Relaxed structures: Fm-3m Na2Se(110) on F-43m CdTe(110)

1 cell of Na2Se(110) on 1 of CdTe(110), with [1-10] along [1-10]; the film is strained by −3.1% and −3.1% in the plane and +2.1% along its normal. The learned potential PET-MAD placed the film on the substrate, for up to three pairs of terminations. DFT then relaxed up to 6 Å on each side of the interface, with the rest of the substrate held and the rest of the film rigid, and the same atoms of each slab alone.

The interface (10 Cd, 16 Na, 8 Se and 10 Te atoms), relaxed in r2SCAN+rVV10:
44
Lattice="4.6152 0 0 0 6.5269 0 0 0 53.76" pbc="T T F"
Te 4.613 5.041 6.711
Cd 2.304 3.733 7.517
Cd 4.614 6.459 9.131
Te 2.305 1.579 9.259
Cd 2.308 3.264 11.521
Te 0 4.895 11.521
Cd 0 0 13.829
Te 2.308 1.632 13.829
Cd 2.308 3.264 16.137
Te 0 4.895 16.137
Cd 0 0 18.444
Te 2.308 1.632 18.444
Cd 2.308 3.264 20.752
Te 0 4.895 20.752
Cd 0 0 23.059
Te 2.308 1.632 23.059
Cd 2.292 3.312 25.309
Te 4.598 4.924 25.394
Te 2.282 1.712 27.614
Cd 4.591 0.073 27.671
Na 2.263 3.771 29.854
Se 4.574 5.453 30.131
Na 2.265 0.51 30.327
Se 2.261 2.269 32.529
Na 4.567 3.902 32.524
Na 4.566 0.618 32.565
Na 2.251 0.653 34.945
Na 2.251 3.859 34.945
Se 4.559 5.519 34.945
Na 4.559 0.596 37.376
Se 2.251 2.256 37.376
Na 4.559 3.916 37.375
Na 2.251 0.653 39.806
Na 2.251 3.859 39.806
Se 4.559 5.519 39.806
Na 4.559 0.596 42.237
Se 2.251 2.256 42.236
Na 4.559 3.916 42.236
Na 2.25 0.671 44.651
Na 2.251 3.841 44.651
Se 4.558 5.521 44.722
Na 4.563 0.712 47.04
Se 2.255 2.256 47.049
Na 4.562 3.799 47.036

The strained slab of Fm-3m Na2Se(110) alone (16 Na and 8 Se atoms), relaxed in r2SCAN+rVV10:
24
Lattice="4.6152 0 0 0 6.5269 0 0 0 30.24" pbc="T T F"
Na 2.259 0.535 6.677
Na 2.256 3.978 6.673
Se 4.567 5.521 6.662
Se 2.252 2.257 8.995
Na 4.561 0.58 9.059
Na 4.56 3.933 9.059
Na 2.251 0.653 11.474
Na 2.251 3.859 11.475
Se 4.559 5.519 11.475
Na 4.559 0.596 13.905
Se 2.251 2.256 13.905
Na 4.559 3.916 13.905
Na 2.251 0.653 16.335
Na 2.251 3.859 16.336
Se 4.559 5.519 16.335
Na 4.559 0.596 18.766
Se 2.251 2.256 18.766
Na 4.559 3.916 18.766
Na 2.25 0.671 21.181
Na 2.251 3.841 21.181
Se 4.558 5.521 21.251
Na 4.563 0.712 23.57
Se 2.255 2.256 23.579
Na 4.562 3.799 23.566
